Relaxed point defects in PbS2Tl2 (R-3m)

Each is one defect in a periodic cell, named by the atoms that it adds and removes. Nearby atoms may have rearranged, and its site needn't be the most stable one. Unless it was free, the lattice is the bulk crystal's, which may come from another functional.

One S vacancy (Pb10S19Tl20, charge +2), relaxed in r2SCAN+rVV10:
49
Lattice="-10.5165 3.643 0 -4.2066 -4.8574 -9.2531 -6.3099 -6.0717 9.2531" pbc="T T T"
Pb -4.24 -4.813 -9.198
S -12.686 -2.455 -7.594
S -8.423 -2.418 -7.561
Tl -14.765 -3.65 -5.907
Tl -10.502 -3.626 -5.933
Tl -6.353 -3.641 -5.904
Tl -12.582 -0.027 -5.92
Tl -8.412 -5.025 -3.392
Tl -14.696 -1.209 -3.354
Tl -6.263 -1.185 -3.374
Tl -12.601 -4.854 -3.338
Tl -16.912 -4.825 -3.307
Tl -10.465 -1.247 -3.28
S -4.094 -2.341 -1.823
S -18.985 -6.111 -1.658
S -10.527 -6.083 -1.665
S -6.298 -6.075 -1.7
S -8.239 -2.593 -1.677
S -12.559 -2.438 -1.727
S -14.765 -5.88 -1.582
S -10.689 1.126 -1.515
Pb -6.333 -3.65 -0.11
Pb -16.864 -7.291 0.04
Pb -12.589 -7.291 0.04
Pb -8.414 -7.296 0.011
Pb -14.716 -3.664 -0.005
Pb -10.517 -3.673 -0.001
Pb -12.635 -0.016 -0.031
Pb -8.387 0.002 0.046
Pb -4.195 0.029 -0.034
S -16.815 -4.823 1.714
S -12.576 -4.817 1.723
S -8.326 -4.849 1.687
S -10.566 -1.23 1.719
S -6.292 -1.203 1.709
S -2.188 -1.224 1.719
S -10.502 -8.465 1.766
Tl -4.237 -2.766 2.955
Tl -6.181 -6.019 3.202
Tl -14.7 -6.077 3.332
Tl -10.461 -6.028 3.35
Tl -12.58 -2.44 3.344
Tl -8.406 -2.428 3.332
Tl -8.322 -7.218 5.874
Tl -6.275 -3.594 5.92
Tl -14.855 -3.677 6.012
Tl -10.576 -3.541 5.993
S -12.684 -4.822 7.535
S -8.461 -4.769 7.462

One S vacancy (Pb10S19Tl20, charge -2), relaxed in r2SCAN+rVV10:
49
Lattice="-10.5165 3.643 0 -4.2066 -4.8574 -9.2531 -6.3099 -6.0717 9.2531" pbc="T T T"
S -12.645 -2.452 -7.447
S -8.379 -2.427 -7.443
Tl -14.828 -3.68 -5.914
Tl -10.494 -3.712 -5.87
Tl -6.28 -3.718 -5.919
Tl -12.7 0 -5.883
Tl -8.362 -4.908 -3.398
Tl -6.293 -1.246 -3.377
Tl -12.684 -4.858 -3.292
Tl -16.924 -4.802 -3.311
Tl -10.513 -1.273 -3.305
Tl -14.684 -1.245 -3.253
S -14.784 -6.1 -1.689
S -10.536 -6.075 -1.717
S -8.355 -2.413 -1.656
S -4.184 -2.39 -1.698
S -10.584 1.136 -1.672
S -18.911 -6.083 -1.571
S -6.303 -6.02 -1.629
S -12.596 -2.475 -1.604
Pb -4.202 0.062 -0.08
Pb -12.638 -7.265 -0.033
Pb -8.423 -7.267 0.023
Pb -10.446 -3.67 0.016
Pb -8.445 -0.009 -0.005
Pb -0.009 -0.011 -0.014
Pb -16.822 -7.324 0.056
Pb -6.179 -3.625 0.075
Pb -12.753 -0.026 0.102
Pb -14.748 -3.543 0.161
S -2.146 -1.199 1.593
S -10.543 -8.5 1.667
S -16.888 -4.967 1.688
S -12.573 -4.866 1.676
S -10.571 -1.255 1.733
S -6.28 -1.183 1.664
S -8.297 -4.836 1.765
Tl -16.326 -2.313 3.03
Tl -12.973 -2.281 3.116
Tl -4.175 -2.572 3.166
Tl -10.45 -6.067 3.311
Tl -8.388 -2.425 3.345
Tl -14.701 -6.01 3.361
Tl -8.324 -7.225 5.842
Tl -6.14 -3.656 5.81
Tl -10.649 -3.584 5.838
Tl -14.855 -3.605 5.963
S -12.69 -4.914 7.46
S -8.349 -4.83 7.466

One S vacancy (Pb10S19Tl20, charge +1, atomic moments summing to 0.4 μB), relaxed in r2SCAN+rVV10:
49
Lattice="-10.5165 3.643 0 -4.2066 -4.8574 -9.2531 -6.3099 -6.0717 9.2531" pbc="T T T"
Pb -4.229 -4.839 -9.221
S -12.658 -2.445 -7.556
S -8.419 -2.423 -7.547
Tl -14.756 -3.657 -5.907
Tl -10.503 -3.672 -5.938
Tl -6.34 -3.653 -5.911
Tl -12.605 -0.004 -5.908
Tl -8.412 -4.967 -3.385
Tl -6.271 -1.185 -3.358
Tl -16.893 -4.843 -3.318
Tl -12.608 -4.849 -3.326
Tl -10.468 -1.263 -3.302
Tl -14.706 -1.215 -3.334
S -4.133 -2.368 -1.785
S -18.974 -6.108 -1.656
S -10.524 -6.082 -1.674
S -6.311 -6.086 -1.718
S -8.273 -2.522 -1.676
S -12.581 -2.436 -1.712
S -14.757 -5.928 -1.616
S -10.633 1.13 -1.601
Pb -16.852 -7.285 0.038
Pb -12.607 -7.282 0.025
Pb -8.415 -7.29 0.002
Pb -10.505 -3.654 -0.009
Pb -14.73 -3.622 0.006
Pb -6.291 -3.644 -0.045
Pb -12.647 -0.01 -0.001
Pb -8.393 -0.004 0.025
Pb -4.197 0.005 -0.019
S -10.518 -8.481 1.73
S -16.817 -4.817 1.719
S -12.589 -4.812 1.712
S -8.345 -4.841 1.681
S -10.552 -1.23 1.708
S -6.304 -1.248 1.685
S -2.16 -1.238 1.708
Tl -4.217 -2.73 3.081
Tl -6.15 -5.991 3.179
Tl -14.701 -6.066 3.333
Tl -10.465 -6.036 3.333
Tl -12.641 -2.419 3.282
Tl -8.414 -2.433 3.332
Tl -8.349 -7.221 5.879
Tl -6.293 -3.611 5.937
Tl -14.817 -3.67 5.98
Tl -10.573 -3.539 5.974
S -8.452 -4.804 7.515
S -12.663 -4.827 7.553

One Tl vacancy (Pb10S20Tl19, charge -1), relaxed in r2SCAN+rVV10:
49
Lattice="-10.5165 3.643 0 -4.2066 -4.8574 -9.2531 -6.3099 -6.0717 9.2531" pbc="T T T"
S -12.606 -2.435 -7.591
S -8.372 -2.405 -7.469
Tl -6.269 -3.686 -5.875
Tl -14.728 -3.588 -5.899
Tl -10.507 -3.648 -5.935
Tl -12.678 -0.027 -5.9
Tl -8.384 -4.885 -3.321
Tl -16.821 -4.82 -3.319
Tl -12.623 -4.836 -3.324
Tl -6.275 -1.251 -3.336
Tl -10.551 -1.232 -3.337
S -18.913 -6.067 -1.679
S -14.729 -6.078 -1.715
S -10.526 -6.084 -1.689
S -6.343 -6.092 -1.68
S -12.582 -2.476 -1.677
S -8.417 -2.437 -1.733
S -4.203 -2.384 -1.671
S -10.511 1.209 -1.716
Pb -6.275 -3.678 -0.083
Pb -14.717 -3.593 -0.087
Pb -12.66 -0.023 -0.089
Pb -10.518 -10.923 0
Pb -16.805 -7.287 0.013
Pb -12.622 -7.289 0.016
Pb -8.375 -7.249 -0.01
Pb -10.545 -3.62 -0.034
Pb -8.413 -0.009 -0.013
Pb -4.204 -0.047 -0.027
S -10.556 -8.505 1.706
S -16.863 -4.895 1.735
S -8.365 -4.863 1.737
S -12.626 -4.848 1.693
S -14.717 -1.213 1.678
S -10.512 -1.163 1.722
S -6.311 -1.211 1.701
S -2.105 -1.234 1.671
Tl -10.508 -6.056 3.301
Tl -6.293 -6.087 3.326
Tl -14.72 -6.043 3.349
Tl -12.615 -2.414 3.307
Tl -8.406 -2.425 3.314
Tl -4.201 -2.428 3.297
Tl -8.445 -7.318 5.927
Tl -10.518 -3.652 5.922
Tl -14.709 -3.633 5.935
Tl -6.297 -3.647 5.926
S -12.619 -4.87 7.544
S -8.403 -4.856 7.537

One interstitial S atom (Pb10S21Tl20, charge -2), loosely relaxed in r2SCAN+rVV10:
51
Lattice="-10.5165 3.643 0 -4.2066 -4.8574 -9.2531 -6.3099 -6.0717 9.2531" pbc="T T T"
Pb -4.228 -4.837 -9.214
S -12.615 -2.597 -7.672
S -8.462 -2.32 -7.269
Tl -12.571 -0.263 -6.049
Tl -14.679 -3.581 -5.842
Tl -10.587 -3.629 -5.803
Tl -6.328 -3.621 -5.795
Tl -8.52 -4.927 -3.266
Tl -2.114 -2.196 -3.326
Tl -10.485 -1.218 -3.29
Tl -6.291 -1.211 -3.261
Tl -12.639 -4.875 -3.195
Tl -16.764 -4.811 -3.167
Tl -14.786 -1.169 -3.234
S -8.435 -2.497 -1.744
S -12.66 -2.348 -1.701
S -18.889 -6.034 -1.573
S -6.405 -5.965 -1.636
S -10.319 1.24 -1.607
S -14.674 -6.013 -1.505
S -10.584 -5.995 -1.476
S -4.283 -2.27 -1.461
Pb -16.782 -7.291 0.049
Pb -8.373 -0.079 0.025
Pb -8.449 -7.244 0.112
Pb -14.733 -3.551 0.086
Pb -10.548 -3.589 0.099
Pb -6.348 -3.606 0.082
Pb -12.58 0.07 0.078
Pb -4.21 0.071 0.156
Pb -12.623 -7.182 0.296
S -14.605 -1.022 1.592
S -16.852 -4.894 1.728
S -8.488 -4.758 1.675
S -12.751 -4.471 1.813
S -2.09 -1.179 1.819
S -10.507 -1.091 1.824
S -10.459 -8.558 1.855
S -6.284 -1.199 1.906
Tl -10.609 -6.062 3.408
Tl -6.178 -6.085 3.352
Tl -8.435 -2.47 3.434
Tl -4.198 -2.453 3.442
Tl -14.712 -5.904 3.454
Tl -12.663 -2.211 3.453
S -8.355 -5.833 5.072
Tl -10.386 -3.739 6.031
Tl -14.664 -3.559 6.006
Tl -6.447 -3.717 6.053
S -12.614 -4.883 7.608
S -8.446 -4.552 8.051

One interstitial Tl atom (Pb10S20Tl21, charge +1), relaxed in r2SCAN+rVV10:
51
Lattice="-10.5165 3.643 0 -4.2066 -4.8574 -9.2531 -6.3099 -6.0717 9.2531" pbc="T T T"
S -12.594 -2.466 -7.622
S -8.445 -2.387 -7.589
Tl -12.324 -0.19 -6.055
Tl -6.614 -3.811 -6.034
Tl -14.705 -3.675 -5.961
Tl -10.505 -3.657 -5.939
Tl -4.194 -2.435 -4.634
Tl -16.843 -4.874 -3.342
Tl -12.588 -4.892 -3.342
Tl -8.428 -4.879 -3.301
Tl -14.742 -1.589 -3.276
Tl -10.514 -1.219 -3.315
Tl -6.585 -1.033 -3.212
S -18.936 -6.069 -1.719
S -14.72 -6.058 -1.732
S -10.51 -6.061 -1.689
S -6.316 -6.1 -1.678
S -8.446 -2.461 -1.664
S -12.594 -2.446 -1.707
S -10.48 1.176 -1.672
S -4.201 -2.419 -1.631
Pb -16.818 -7.264 -0.052
Pb -10.501 -10.897 0.028
Pb -12.611 -7.268 0.023
Pb -8.456 -7.29 0.018
Pb -14.727 -3.658 -0.007
Pb -10.503 -3.627 0.002
Pb -6.261 -3.641 -0.021
Pb -12.622 -0.017 -0.028
Pb -8.414 -0.023 0.043
Pb -4.214 -0.028 -0.034
S -10.518 -8.509 1.625
S -16.785 -4.826 1.653
S -12.637 -4.838 1.7
S -8.402 -4.83 1.675
S -2.099 -1.252 1.658
S -14.724 -1.224 1.681
S -10.513 -1.226 1.722
S -6.298 -1.216 1.71
Tl -14.716 -6.066 3.306
Tl -6.286 -6.053 3.291
Tl -10.493 -5.7 3.27
Tl -4.214 -2.466 3.318
Tl -12.644 -2.39 3.332
Tl -8.392 -2.409 3.333
Tl -14.727 -3.629 5.927
Tl -6.299 -3.605 5.925
Tl -8.102 -7.111 6.027
Tl -10.525 -3.61 5.951
S -12.639 -4.823 7.609
S -8.411 -4.818 7.589

One interstitial Pb atom (Pb11S20Tl20, charge +2), relaxed in r2SCAN+rVV10:
51
Lattice="-10.5165 3.643 0 -4.2066 -4.8574 -9.2531 -6.3099 -6.0717 9.2531" pbc="T T T"
Pb -14.705 -1.2 -9.207
S -12.583 -2.476 -7.599
S -8.431 -2.423 -7.594
Tl -12.318 -0.211 -6.062
Tl -6.629 -3.83 -6.045
Tl -14.721 -3.678 -5.959
Tl -10.496 -3.688 -5.93
Pb -4.196 -2.434 -4.635
Tl -16.837 -4.906 -3.331
Tl -12.587 -4.899 -3.335
Tl -8.417 -4.892 -3.297
Tl -14.765 -1.608 -3.275
Tl -10.534 -1.202 -3.319
Tl -6.595 -1.01 -3.205
S -18.934 -6.062 -1.683
S -14.698 -6.074 -1.699
S -10.502 -6.065 -1.683
S -6.288 -6.131 -1.672
S -12.634 -2.427 -1.724
S -8.443 -2.448 -1.691
S -4.22 -2.423 -1.715
S -10.493 1.211 -1.669
Pb -4.216 -0.012 -0.055
Pb -16.82 -7.266 -0.05
Pb -12.61 -7.258 0.023
Pb -8.451 -7.287 0.023
Pb -14.726 -3.67 0.011
Pb -10.503 -3.615 -0.017
Pb -6.266 -3.643 -0.029
Pb -12.622 -0.026 -0.031
Pb -8.411 -0.019 0.036
S -10.497 -8.507 1.709
S -12.599 -4.858 1.717
S -16.79 -4.84 1.681
S -8.429 -4.8 1.665
S -14.732 -1.218 1.676
S -10.532 -1.209 1.69
S -6.301 -1.225 1.672
S -2.12 -1.236 1.659
Tl -14.701 -6.084 3.311
Tl -6.3 -6.042 3.289
Tl -10.469 -5.676 3.271
Tl -4.226 -2.472 3.319
Tl -12.645 -2.384 3.327
Tl -8.397 -2.38 3.324
Tl -14.736 -3.599 5.919
Tl -6.286 -3.598 5.928
Tl -8.091 -7.095 6.041
Tl -10.507 -3.605 5.952
S -12.648 -4.812 7.585
S -8.389 -4.834 7.587

One interstitial Pb atom (Pb11S20Tl20, charge +1, atomic moments summing to 0.5 μB), relaxed in r2SCAN+rVV10:
51
Lattice="-10.5165 3.643 0 -4.2066 -4.8574 -9.2531 -6.3099 -6.0717 9.2531" pbc="T T T"
Pb -4.203 -4.831 -9.213
S -12.594 -2.473 -7.611
S -8.452 -2.404 -7.567
Tl -6.649 -3.908 -5.994
Tl -14.714 -3.754 -6.006
Tl -12.353 -0.236 -6.037
Tl -10.509 -3.691 -5.924
Pb -4.201 -2.43 -4.635
Tl -14.778 -1.731 -3.366
Tl -16.848 -4.872 -3.305
Tl -12.6 -4.923 -3.327
Tl -8.439 -4.893 -3.276
Tl -10.532 -1.211 -3.328
Tl -6.563 -0.98 -3.225
S -18.939 -6.065 -1.701
S -10.523 -6.097 -1.67
S -14.722 -6.035 -1.66
S -12.59 -2.485 -1.703
S -8.433 -2.43 -1.708
S -4.167 -2.409 -1.718
S -10.47 1.189 -1.696
S -6.368 -6.101 -1.637
Pb -6.262 -3.643 -0.057
Pb -12.619 -0.032 -0.083
Pb -16.815 -7.261 -0.019
Pb -8.453 -7.287 0.048
Pb -14.722 -3.645 0.013
Pb -10.508 -3.639 -0.019
Pb -8.417 -0.024 0.009
Pb -4.203 -0.027 -0.049
Pb -12.615 -7.252 0.076
S -8.348 -4.829 1.629
S -2.102 -1.28 1.621
S -10.55 -8.521 1.707
S -16.799 -4.858 1.698
S -12.641 -4.801 1.698
S -14.71 -1.189 1.662
S -10.509 -1.248 1.653
S -6.293 -1.221 1.691
Tl -14.702 -6.074 3.32
Tl -6.279 -6.039 3.266
Tl -4.225 -2.461 3.312
Tl -12.634 -2.361 3.319
Tl -8.383 -2.413 3.295
Tl -10.452 -5.552 3.364
Tl -14.724 -3.596 5.913
Tl -6.286 -3.613 5.931
Tl -8.071 -7.02 5.989
Tl -10.514 -3.529 5.999
S -12.637 -4.812 7.601
S -8.406 -4.79 7.626

S in place of one Pb atom (Pb9S21Tl20, charge +2), loosely relaxed in r2SCAN+rVV10:
50
Lattice="-10.5165 3.643 0 -4.2066 -4.8574 -9.2531 -6.3099 -6.0717 9.2531" pbc="T T T"
S -14.662 -1.224 -8.695
S -13.085 -2.158 -7.789
S -8.41 -2.458 -7.478
Tl -10.563 -3.642 -6.032
Tl -14.778 -3.769 -5.8
Tl -6.406 -3.615 -5.829
Tl -12.513 0.15 -5.785
Tl -16.953 -4.909 -3.312
Tl -12.634 -4.863 -3.278
Tl -8.522 -4.872 -3.313
Tl -14.735 -1.196 -3.309
Tl -10.509 -1.228 -3.339
Tl -6.271 -1.172 -3.331
S -14.779 -6.205 -1.759
S -10.553 -6.052 -1.654
S -6.405 -6.065 -1.71
S -12.649 -2.411 -1.655
S -8.398 -2.4 -1.736
S -4.212 -2.425 -1.678
S -10.503 1.107 -1.72
S -18.914 -6.052 -1.624
Pb -12.713 -7.33 -0.11
Pb -16.827 -7.22 -0.06
Pb -8.474 -0.07 -0.093
Pb -12.566 -0.029 -0.076
Pb -4.195 0.083 -0.109
Pb -8.343 -7.291 -0.047
Pb -10.508 -3.652 0.049
Pb -14.706 -3.626 0.022
Pb -6.293 -3.626 0.012
S -10.519 -9.023 1.428
S -1.684 -1.004 1.454
S -16.851 -4.844 1.723
S -12.598 -4.799 1.729
S -14.773 -1.241 1.686
S -10.485 -1.17 1.735
S -6.228 -1.223 1.746
S -8.451 -4.812 1.771
Tl -10.516 -6.2 3.116
Tl -4.04 -2.385 3.091
Tl -14.711 -6.028 3.362
Tl -6.319 -6.031 3.358
Tl -12.633 -2.408 3.359
Tl -8.382 -2.413 3.376
Tl -10.514 -3.815 5.795
Tl -6.225 -3.622 5.94
Tl -8.335 -7.216 6.027
Tl -14.783 -3.59 5.999
S -8.407 -4.746 7.468
S -12.583 -4.851 7.595

S in place of one Pb atom (Pb9S21Tl20, charge +1, atomic moments summing to 0.7 μB), relaxed in r2SCAN+rVV10:
50
Lattice="-10.5165 3.643 0 -4.2066 -4.8574 -9.2531 -6.3099 -6.0717 9.2531" pbc="T T T"
S -12.937 -2.092 -7.799
S -8.434 -2.425 -7.53
Tl -14.762 -3.59 -5.968
Tl -10.548 -3.619 -6.012
Tl -6.34 -3.718 -5.943
Tl -12.477 0.153 -5.797
Tl -16.724 -4.781 -3.448
Tl -12.608 -4.846 -3.343
Tl -8.467 -4.836 -3.35
Tl -14.713 -1.184 -3.325
Tl -10.51 -1.187 -3.295
Tl -6.291 -1.198 -3.318
S -18.661 -5.942 -1.912
S -14.677 -6.198 -1.789
S -10.501 -6.071 -1.712
S -6.364 -6.022 -1.745
S -12.651 -2.425 -1.693
S -8.415 -2.402 -1.684
S -4.216 -2.442 -1.676
S -10.518 1.164 -1.704
Pb -12.701 -7.337 -0.099
Pb -8.344 -7.312 -0.132
Pb -16.807 -7.215 -0.129
Pb -8.465 -0.041 -0.066
Pb -14.687 -3.599 0.004
Pb -10.538 -3.642 0.01
Pb -6.298 -3.617 0.024
Pb -12.584 0.088 0.032
Pb -4.16 -0.025 0.05
S -20.693 -7.113 0.423
S -10.427 -8.97 1.434
S -14.751 -1.259 1.646
S -8.46 -4.88 1.701
S -16.829 -4.842 1.681
S -12.618 -4.817 1.72
S -10.528 -1.202 1.731
S -6.357 -1.204 1.752
S -2.304 -1.333 1.922
Tl -10.521 -6.154 3.178
Tl -6.315 -6.054 3.32
Tl -14.719 -6.046 3.339
Tl -4.327 -2.515 3.43
Tl -12.649 -2.393 3.36
Tl -8.446 -2.439 3.362
Tl -10.517 -3.825 5.877
Tl -6.346 -3.743 6.001
Tl -14.744 -3.637 5.97
Tl -8.34 -7.22 6.054
S -12.626 -4.869 7.604
S -8.509 -4.834 7.618

Tl in place of one S atom (Pb10S19Tl21, charge +1), relaxed in r2SCAN+rVV10:
50
Lattice="-10.5165 3.643 0 -4.2066 -4.8574 -9.2531 -6.3099 -6.0717 9.2531" pbc="T T T"
Pb -4.216 -4.856 -9.24
S -8.398 -2.438 -7.574
S -12.648 -2.401 -7.518
Tl -6.326 -3.713 -5.961
Tl -14.764 -3.694 -5.939
Tl -10.508 -3.641 -5.947
Tl -12.602 -0.008 -5.9
Tl -12.605 -4.922 -3.373
Tl -10.433 -1.299 -3.383
Tl -14.739 -1.247 -3.365
Tl -6.271 -1.153 -3.373
Tl -16.883 -4.831 -3.342
Tl -8.366 -4.804 -3.275
S -12.559 -2.472 -1.789
S -4.178 -2.409 -1.794
S -10.61 1.135 -1.764
S -18.961 -6.136 -1.672
S -10.501 -6.107 -1.736
S -6.3 -6.057 -1.687
S -14.733 -6.017 -1.654
S -8.286 -2.356 -1.624
Pb -10.5 -3.694 -0.084
Pb -12.481 -0.053 -0.133
Pb -4.181 -0.009 -0.054
Pb -12.587 -7.36 -0.036
Pb -16.83 -7.266 0.047
Pb -8.382 -7.316 -0.023
Pb -14.612 -3.654 -0.02
Pb -6.366 -3.551 -0.024
Pb -8.397 0.065 0.018
S -12.568 -4.922 1.575
S -10.522 -1.261 1.63
S -6.376 -1.172 1.61
S -10.5 -8.542 1.703
S -8.389 -4.855 1.663
S -16.812 -4.771 1.73
S -2.168 -1.35 1.662
Tl -14.71 -1.115 2.022
Tl -14.696 -6.066 3.288
Tl -10.514 -6.069 3.282
Tl -12.428 -2.656 3.274
Tl -8.414 -2.437 3.297
Tl -6.592 -6.112 3.462
Tl -4.388 -2.067 3.46
Tl -8.434 -7.304 5.891
Tl -14.7 -3.651 5.911
Tl -6.281 -3.658 5.917
Tl -10.557 -3.532 5.951
S -8.414 -4.908 7.495
S -12.634 -4.819 7.57

Tl in place of one S atom (Pb10S19Tl21, charge +3), relaxed in r2SCAN+rVV10:
50
Lattice="-10.5165 3.643 0 -4.2066 -4.8574 -9.2531 -6.3099 -6.0717 9.2531" pbc="T T T"
S -12.67 -2.449 -7.595
S -8.394 -2.411 -7.569
Tl -10.514 -3.619 -5.974
Tl -14.753 -3.663 -5.89
Tl -6.311 -3.626 -5.917
Tl -12.603 -0.032 -5.934
Tl -16.913 -4.882 -3.358
Tl -12.561 -4.85 -3.376
Tl -14.697 -1.216 -3.36
Tl -6.262 -1.156 -3.391
Tl -8.431 -4.868 -3.321
Tl -10.494 -1.304 -3.331
S -6.339 -6.08 -1.796
S -4.159 -2.369 -1.776
S -18.973 -6.121 -1.664
S -10.494 -6.061 -1.706
S -14.741 -6.002 -1.7
S -8.264 -2.504 -1.705
S -12.577 -2.445 -1.718
S -10.614 1.138 -1.684
Pb -14.758 -3.801 -0.161
Pb -6.397 -3.607 -0.132
Pb -12.495 0.065 -0.106
Pb -10.502 -10.883 0.021
Pb -16.859 -7.304 0.043
Pb -12.598 -7.315 0.033
Pb -8.407 -7.281 -0.032
Pb -10.562 -3.664 -0.009
Pb -8.37 0.02 0.048
Pb -4.187 0.003 -0.006
S -10.499 -8.489 1.705
S -16.796 -4.767 1.71
S -12.642 -4.763 1.675
S -8.313 -4.841 1.676
S -6.307 -1.263 1.67
S -2.156 -1.277 1.712
S -10.578 -1.242 1.714
Tl -14.687 -1.269 1.941
Tl -14.726 -6.067 3.334
Tl -10.494 -6.058 3.271
Tl -8.395 -2.428 3.334
Tl -6.601 -6.229 3.491
Tl -12.289 -2.615 3.522
Tl -4.226 -2.085 3.45
Tl -8.462 -7.298 5.928
Tl -6.288 -3.622 5.92
Tl -14.742 -3.655 5.96
Tl -10.5 -3.655 6.026
S -8.446 -4.838 7.502
S -12.645 -4.825 7.577

Tl in place of one S atom (Pb10S19Tl21, charge -1), loosely relaxed in r2SCAN+rVV10:
50
Lattice="-10.5165 3.643 0 -4.2066 -4.8574 -9.2531 -6.3099 -6.0717 9.2531" pbc="T T T"
S -8.402 -2.406 -7.561
S -12.608 -2.406 -7.521
Tl -6.305 -3.665 -5.957
Tl -14.733 -3.644 -5.957
Tl -10.486 -3.626 -5.918
Tl -12.629 0.001 -5.911
Tl -16.848 -4.821 -3.379
Tl -12.638 -4.854 -3.336
Tl -8.355 -4.839 -3.317
Tl -6.246 -1.286 -3.332
Tl -14.745 -1.225 -3.253
Tl -10.504 -1.219 -3.337
S -10.524 -6.109 -1.775
S -14.734 -6.079 -1.717
S -18.896 -6.048 -1.721
S -12.594 -2.436 -1.705
S -10.54 1.187 -1.744
S -6.3 -6.067 -1.634
S -4.262 -2.499 -1.559
S -8.367 -2.373 -1.629
Pb -12.597 -7.33 -0.06
Pb -10.524 -3.671 -0.066
Pb -4.185 0.006 -0.077
Pb -16.827 -7.317 -0.038
Pb -8.414 -7.3 -0.039
Pb -8.401 0.081 -0.042
Pb -14.721 -3.681 0.104
Pb -6.444 -3.561 0.101
Pb -12.552 -0.029 0.103
S -16.862 -4.97 1.63
S -12.571 -4.92 1.613
S -10.398 -1.252 1.646
S -2.039 -1.152 1.611
S -10.512 -8.526 1.673
S -8.492 -4.852 1.724
S -6.326 -1.127 1.661
Tl -14.783 -1.18 1.949
Tl -12.48 -2.507 3.235
Tl -6.493 -6.21 3.341
Tl -14.697 -6.06 3.312
Tl -10.525 -6.104 3.321
Tl -8.365 -2.431 3.339
Tl -4.202 -2.182 3.334
Tl -6.255 -3.698 5.817
Tl -14.743 -3.597 5.825
Tl -8.488 -7.324 5.917
Tl -10.55 -3.593 5.856
S -12.606 -4.902 7.449
S -8.356 -4.869 7.517
Pb -16.818 -2.427 9.186

Tl in place of one S atom (Pb10S19Tl21, charge -3), loosely relaxed in r2SCAN+rVV10:
50
Lattice="-10.5165 3.643 0 -4.2066 -4.8574 -9.2531 -6.3099 -6.0717 9.2531" pbc="T T T"
S -8.41 -2.401 -7.553
S -12.559 -2.397 -7.379
Tl -14.754 -3.677 -5.971
Tl -6.302 -3.65 -5.966
Tl -10.465 -3.672 -5.879
Tl -12.638 0.072 -5.866
Tl -16.858 -4.881 -3.415
Tl -10.521 -1.193 -3.369
Tl -12.674 -4.864 -3.335
Tl -8.355 -4.786 -3.292
Tl -6.294 -1.254 -3.311
Tl -14.78 -1.242 -3.307
S -10.529 -6.09 -1.791
S -10.561 1.236 -1.785
S -14.746 -6.152 -1.75
S -18.901 -6.021 -1.726
S -12.661 -2.42 -1.726
S -8.454 -2.289 -1.666
S -6.319 -6.063 -1.633
S -4.282 -2.508 -1.608
Pb -12.617 -7.292 -0.072
Pb -10.481 -3.619 -0.051
Pb -8.444 0.045 -0.054
Pb -16.811 -7.316 -0.049
Pb -8.439 -7.294 -0.007
Pb -12.716 -0.068 0.048
Pb -4.211 -0.006 -0.037
Pb -10.459 3.575 -0.009
Pb -14.748 -3.537 0.067
Pb -6.181 -3.74 0.171
S -16.885 -4.986 1.622
S -12.609 -4.932 1.554
S -10.408 -1.214 1.616
S -6.347 -1.097 1.647
S -2.041 -1.137 1.645
S -10.519 -8.517 1.67
S -8.544 -4.83 1.717
Tl -14.636 -1.221 2.153
Tl -10.581 -6.059 3.286
Tl -14.71 -6.007 3.281
Tl -8.392 -2.402 3.287
Tl -6.437 -6.201 3.391
Tl -12.4 -2.607 3.446
Tl -4.234 -2.205 3.439
Tl -6.276 -3.712 5.821
Tl -14.769 -3.586 5.823
Tl -8.524 -7.21 5.917
Tl -10.389 -3.769 5.875
S -12.577 -4.89 7.487
S -8.242 -4.917 7.698

Tl in place of one S atom (Pb10S19Tl21, charge +2, atomic moments summing to 0.4 μB), relaxed in r2SCAN+rVV10:
50
Lattice="-10.5165 3.643 0 -4.2066 -4.8574 -9.2531 -6.3099 -6.0717 9.2531" pbc="T T T"
S -12.663 -2.416 -7.554
S -8.397 -2.427 -7.571
Tl -10.52 -3.618 -5.96
Tl -14.759 -3.677 -5.914
Tl -6.312 -3.661 -5.937
Tl -12.61 -0.027 -5.911
Tl -12.59 -4.884 -3.367
Tl -14.714 -1.239 -3.357
Tl -6.268 -1.153 -3.379
Tl -16.889 -4.86 -3.346
Tl -8.391 -4.805 -3.277
Tl -10.464 -1.3 -3.346
S -4.178 -2.394 -1.781
S -18.966 -6.128 -1.667
S -10.499 -6.095 -1.727
S -6.309 -6.077 -1.737
S -12.563 -2.46 -1.746
S -10.63 1.128 -1.704
S -14.737 -5.984 -1.649
S -8.267 -2.408 -1.628
Pb -14.682 -3.705 -0.06
Pb -6.364 -3.566 -0.07
Pb -12.502 -0.003 -0.104
Pb -10.517 -10.904 0.017
Pb -16.849 -7.284 0.047
Pb -12.584 -7.336 -0.008
Pb -8.391 -7.3 -0.037
Pb -10.519 -3.693 -0.05
Pb -8.384 0.045 0.043
Pb -4.184 0.008 -0.035
S -12.587 -4.885 1.619
S -6.347 -1.212 1.638
S -10.493 -8.514 1.705
S -8.344 -4.853 1.675
S -16.808 -4.787 1.72
S -10.554 -1.261 1.673
S -2.16 -1.308 1.681
Tl -14.723 -1.147 2.081
Tl -14.708 -6.075 3.313
Tl -10.498 -6.078 3.288
Tl -8.403 -2.436 3.32
Tl -12.364 -2.671 3.371
Tl -6.619 -6.217 3.48
Tl -4.305 -2.017 3.465
Tl -8.457 -7.309 5.924
Tl -6.279 -3.648 5.908
Tl -14.734 -3.66 5.953
Tl -10.527 -3.567 6.003
S -8.433 -4.883 7.482
S -12.641 -4.822 7.567
